Relaxed crystal structures

LaGd5Al6O18 (P321), relaxed in r2SCAN:
{"group": "P321", "cell": {"a": 5.304, "c": 12.806}, "sites": [["La", "1a", 0, 0, 0], ["Gd", "1b", 0, 0, 0.5], ["Gd", "2d", "1/3", "2/3", 0.6664], ["Gd", "2d", "1/3", "2/3", 0.1689], ["Al", "2c", 0, 0, 0.2521], ["Al", "2d", "1/3", "2/3", 0.9156], ["Al", "2d", "1/3", "2/3", 0.4175], ["O", "3e", 0.545, 0, 0], ["O", "3f", 0.4342, 0, 0.5], ["O", "6g", 0.2317, 0.3338, 0.3343], ["O", "6g", 0.7692, 0.6642, 0.1695]]}

CaGd7Al7SiO24 (P1), relaxed in r2SCAN:
{"group": "P1", "cell": {"a": 7.425, "b": 7.43, "c": 7.414, "alpha": 90, "beta": 89.98, "gamma": 89.61}, "sites": [["Ca", "1a", 0.0126, 0.0161, 0.251], ["Gd", "1a", 0.5125, 0.521, 0.2524], ["Gd", "1a", 0.5258, 0.012, 0.2505], ["Gd", "1a", 0.0201, 0.5131, 0.2528], ["Gd", "1a", 0.985, 0.9773, 0.7474], ["Gd", "1a", 0.4869, 0.4807, 0.7494], ["Gd", "1a", 0.4817, 0.9865, 0.7474], ["Gd", "1a", 0.9767, 0.4858, 0.7494], ["Si", "1a", 0.2488, 0.2481, 0.0017], ["Al", "1a", 0.7509, 0.7505, 0.0012], ["Al", "1a", 0.2488, 0.7519, 0.0021], ["Al", "1a", 0.7532, 0.2478, 0.0018], ["Al", "1a", 0.2485, 0.2476, 0.4977], ["Al", "1a", 0.7506, 0.7505, 0.4991], ["Al", "1a", 0.249, 0.7513, 0.4983], ["Al", "1a", 0.7522, 0.248, 0.4987], ["O", "1a", 0.2818, 0.2118, 0.2385], ["O", "1a", 0.7771, 0.7041, 0.2499], ["O", "1a", 0.711, 0.2812, 0.2485], ["O", "1a", 0.2091, 0.7699, 0.2487], ["O", "1a", 0.7201, 0.7889, 0.7505], ["O", "1a", 0.2222, 0.2902, 0.7619], ["O", "1a", 0.2931, 0.7243, 0.7524], ["O", "1a", 0.7881, 0.2187, 0.7522], ["O", "1a", 0.4983, 0.7779, 0.0392], ["O", "1a", 0.012, 0.2833, 0.0333], ["O", "1a", 0.7758, 0.0009, 0.0366], ["O", "1a", 0.2821, 0.4883, 0.0355], ["O", "1a", 0.4886, 0.22, 0.9632], ["O", "1a", 0.0015, 0.7203, 0.96], ["O", "1a", 0.2207, 0.011, 0.9614], ["O", "1a", 0.7212, 0.4969, 0.9614], ["O", "1a", 0.4998, 0.7819, 0.4622], ["O", "1a", 0.0021, 0.2876, 0.4701], ["O", "1a", 0.7801, -0.0002, 0.4651], ["O", "1a", 0.2839, 0.4977, 0.4681], ["O", "1a", 0.4979, 0.2174, 0.5348], ["O", "1a", 0, 0.7163, 0.5392], ["O", "1a", 0.2195, 0.001, 0.538], ["O", "1a", 0.7164, 0.4987, 0.5381]]}

LaGd5Al6O18 (P21/m), relaxed in r2SCAN:
{"group": "P2_1/m", "cell": {"a": 7.492, "b": 7.473, "c": 11.843, "beta": 108.78}, "sites": [["La", "2e", 0.3396, 0.25, 0.6593], ["Gd", "2e", 0.0028, 0.25, 0.9818], ["Gd", "2e", 0.674, 0.25, 0.3203], ["Gd", "2e", 0.5197, 0.25, 0.992], ["Gd", "2e", 0.8483, 0.25, 0.6566], ["Gd", "2e", 0.1813, 0.25, 0.3245], ["Al", "2c", 0, 0, 0.5], ["Al", "2d", 0.5, 0, 0.5], ["Al", "4f", 0.3293, 0.0028, 0.1651], ["Al", "4f", 0.1656, -0.0017, 0.8338], ["O", "2e", 0.2129, 0.25, 0.8599], ["O", "2e", 0.5469, 0.25, 0.5274], ["O", "2e", 0.8748, 0.25, 0.1932], ["O", "2e", 0.6261, 0.25, 0.8207], ["O", "2e", 0.9493, 0.25, 0.4838], ["O", "2e", 0.2748, 0.25, 0.1452], ["O", "4f", 0.5718, 0.038, 0.146], ["O", "4f", 0.9072, 0.0398, 0.8121], ["O", "4f", 0.2399, 0.0364, 0.478], ["O", "4f", 0.7835, 0.0363, 0.0009], ["O", "4f", 0.1095, 0.0289, 0.6666], ["O", "4f", 0.4453, 0.0414, 0.332]]}
